Relaxed surfaces of BaSrZrNbO6 (F-43m)

Miller indices refer to the conventional cell with roughly a = 8.3 Å. A slab's termination, or an adsorbate's site, needn't be the most stable one. Unless it was free, the lattice is the bulk crystal's, which may come from another functional.

A (100) slab (3 Ba, 3 Nb, 18 O, 3 Sr and 3 Zr atoms), relaxed in r2SCAN with the first 10 atoms held:
30
Lattice="5.8302 0 0 0 5.8302 0 0 0 26.1447" pbc="T T F"
O 0 2.915 12.023
Ba 0 0 12.061
O 2.915 0 12.099
Sr 2.915 2.915 12.061
Nb 2.915 0 14.122
O 1.485 1.43 14.122
O 4.345 1.43 14.122
Zr 0 2.915 14.122
O 1.485 4.4 14.122
O 4.345 4.4 14.122
O 2.915 0 7.93
O 0 2.915 8.016
Ba 2.915 2.915 7.966
Sr 0 0 8.263
Zr 2.915 0 9.96
O 1.43 1.482 9.993
O 4.4 1.482 9.993
Nb 0 2.915 9.966
O 1.43 4.348 9.993
O 4.4 4.348 9.993
O 2.915 0 16.18
O 0 2.915 16.217
Ba 2.915 2.915 16.23
Sr 0 0 16.377
Nb 0 2.915 18.122
Zr 2.915 0 18.176
O 1.409 1.476 18.186
O 4.421 1.476 18.186
O 1.409 4.355 18.186
O 4.421 4.355 18.186

A (110) slab (4 Ba, 4 Nb, 24 O, 4 Sr and 4 Zr atoms), relaxed in r2SCAN:
40
Lattice="5.8302 0 0 0 8.2451 0 0 0 27.5145" pbc="T T F"
O 1.076 2.202 8.432
O 1.269 6.015 8.379
Ba 5.744 8.168 9.124
Zr 2.694 2.037 9.441
O 3.221 4.146 9.379
Nb 2.769 6.072 9.421
O 2.911 8.239 9.438
Sr 5.761 4.122 9.476
O 4.649 2.028 10.681
O 4.566 6.218 10.661
O 1.744 6.279 11.107
O 1.71 2.077 11.162
O 5.806 4.102 12.244
Sr 2.976 8.236 12.193
O 0.095 0.065 12.329
Nb 5.821 2.061 12.287
Zr 0.006 6.213 12.291
Ba 2.948 4.147 12.375
O 4.242 1.986 13.535
O 4.174 6.306 13.617
O 1.259 2.183 13.897
O 1.327 6.109 13.98
Ba 0.033 0.024 15.14
Zr 2.921 2.09 15.223
O 3.01 4.188 15.186
Nb 2.906 6.184 15.228
Sr 0.061 4.114 15.322
O 2.89 8.224 15.27
O 4.659 2.156 16.407
O 4.625 6.2 16.352
O 1.734 6.151 16.833
O 1.65 2.095 16.854
Sr 2.846 0 18.039
O 0.306 0.023 18.135
Nb 5.684 1.949 18.094
O 5.826 4.117 18.077
Zr 5.609 6.16 18.074
Ba 2.829 4.046 18.391
O 4.184 1.892 19.136
O 3.991 6.325 19.083

A (210) slab (6 Ba, 6 Nb, 36 O, 6 Sr and 6 Zr atoms), relaxed in r2SCAN with the first 20 atoms held:
60
Lattice="8.2451 0 0 -4.1225 9.2183 0 0 0 25.9916" pbc="T T F"
Ba 0 0 11.604
Sr 4.123 0 11.604
O -2.061 4.643 11.622
O 2.061 4.575 11.587
O 2.061 1.861 12.492
Nb -2.061 6.453 12.526
O -0.038 6.453 12.526
Zr 2.061 6.453 12.526
O 4.161 6.453 12.526
O 6.184 1.827 12.561
Sr 0 3.687 13.448
Ba 4.123 3.687 13.448
O -2.061 8.262 13.431
O 2.061 8.331 13.465
O -2.061 5.548 14.336
O -0.038 0.922 14.37
Zr 2.061 0.922 14.37
O 4.161 0.922 14.37
Nb 6.184 0.922 14.37
O 2.061 5.514 14.404
Ba 4.255 1.695 8.04
O -2.198 6.375 8.245
O 2.219 6.481 8.16
Sr -0.033 1.83 8.311
O 6.201 3.438 8.753
O 0.026 8.36 8.841
O 2.04 3.539 8.87
Zr -2.018 8.147 8.897
Nb 2.187 8.151 8.884
O 4.087 8.542 8.866
Sr 4.161 5.252 9.198
Ba 0.024 5.452 9.404
O 6.181 0.888 9.815
O 2.069 0.989 9.76
Nb 2.082 2.799 10.639
O 0.052 2.759 10.7
O 4.078 2.766 10.651
Zr 6.181 2.783 10.666
O -2.012 7.534 10.837
O 1.888 7.545 10.753
O 6.21 2.745 15.148
O 2.021 2.861 15.132
Sr 4.134 7.053 15.229
Ba -0.004 7.233 15.212
O 4.087 4.577 16.063
O 0.055 4.554 16.156
O 6.099 0.104 16.287
Nb 2.065 4.479 16.286
O 2.165 0.313 16.447
Zr 6.179 4.49 16.405
O 2.112 6.454 16.955
Sr 4.153 1.942 17.052
O -2.131 6.444 17.202
Ba 0.029 1.915 17.269
O 6.096 3.181 17.823
O 2.183 3.404 17.762
Zr 2.179 8.139 17.845
Nb -1.837 8.199 17.829
O 4.147 8.424 17.891
O 0.05 8.493 18.208

A (311) slab (10 Ba, 10 Nb, 60 O, 10 Sr and 10 Zr atoms), relaxed in r2SCAN with the first 38 atoms held:
100
Lattice="10.0981 0 0 3.366 11.1639 0 0 0 28.2299" pbc="T T F"
O 7.589 0.756 12.216
O 9.272 6.338 12.216
O 2.54 0.728 12.262
O 3.397 3.571 12.262
Sr 8.415 3.552 12.25
O 4.223 6.31 12.262
Sr 10.098 9.134 12.25
O 5.08 9.153 12.262
Nb 5.049 4.567 12.872
Nb 6.732 10.149 12.872
Ba 0 0 13.493
O 5.875 2.824 13.482
O 10.924 2.796 13.528
Ba 1.683 5.582 13.493
O 6.701 5.563 13.482
O 7.558 8.406 13.482
O 12.607 8.378 13.528
O 8.384 11.145 13.482
Zr 6.732 1.015 14.115
Zr 8.415 6.597 14.115
Sr 3.366 2.03 14.736
O 8.446 2.049 14.748
O 4.223 4.816 14.702
O 9.272 4.788 14.748
Sr 5.049 7.612 14.736
O 10.129 7.631 14.748
O 5.906 10.398 14.702
O 10.955 10.37 14.748
Nb 10.098 3.045 15.358
Nb 11.781 8.627 15.358
O 0.826 1.302 15.968
O 5.875 1.273 16.014
O 1.652 4.041 15.968
Ba 6.732 4.06 15.979
O 2.509 6.884 15.968
O 7.558 6.855 16.014
O 3.335 9.623 15.968
Ba 8.415 9.642 15.979
O 6.306 5.556 7.571
Nb 5.497 7.106 8.232
Ba 10.105 3.059 8.592
O 6.752 8.422 8.622
Ba 11.845 8.592 8.644
O 3.94 0.059 8.8
O 9.523 0.314 8.768
O 11.167 5.716 8.768
O 4.814 3.483 8.925
Zr 6.551 4.186 9.126
Zr 8.317 9.693 9.242
O 4.075 7.516 9.516
O 2.123 2.308 9.718
O 7.598 2.322 9.686
O 9.448 7.855 9.74
O 10.17 10.618 9.681
Sr 5.076 10.979 9.693
O 8.521 5.052 9.791
Sr 3.163 4.935 9.917
Nb 8.385 0.561 10.278
Nb 10.09 6.084 10.278
Ba 4.954 1.611 10.726
O 12.58 9.892 10.962
O 9.922 1.585 11.145
O 6.047 4.399 11.145
O 10.882 4.386 11.138
O 11.729 7.118 11.079
O 7.709 9.758 11.133
Ba 6.833 7.077 11.188
Zr 1.631 2.541 11.629
Zr 3.348 8.111 11.643
Zr 3.354 5.084 16.561
Zr 5.064 10.66 16.586
Sr 9.921 6.134 16.902
O 3.483 0.539 17.05
O 5.937 8.785 17.096
O 9.242 3.559 17.157
O 5.073 6.068 17.193
O 10.798 8.642 17.171
O 4.216 3.292 17.288
Sr 8.441 0.475 17.453
Nb 5.039 1.528 17.927
Nb 6.73 7.133 17.969
O 9.2 10.872 18.445
O 7.461 5.367 18.482
O 8.269 8.196 18.541
O 4.66 10.789 18.543
Ba 1.652 2.282 18.616
O 6.613 2.673 18.562
Ba 3.477 8.349 18.585
O 2.63 5.324 18.745
Zr 8.496 3.492 19.015
Zr 10.219 9.134 19.012
O 9.312 1.811 19.231
Sr 5.108 4.69 19.324
O 11.831 10.07 19.267
Sr 6.816 10.201 19.354
O 4.012 1.53 19.51
O 5.7 7.353 19.53
Nb 11.314 5.722 19.936
O 10.041 4.397 20.167
O 10.966 7.517 20.195
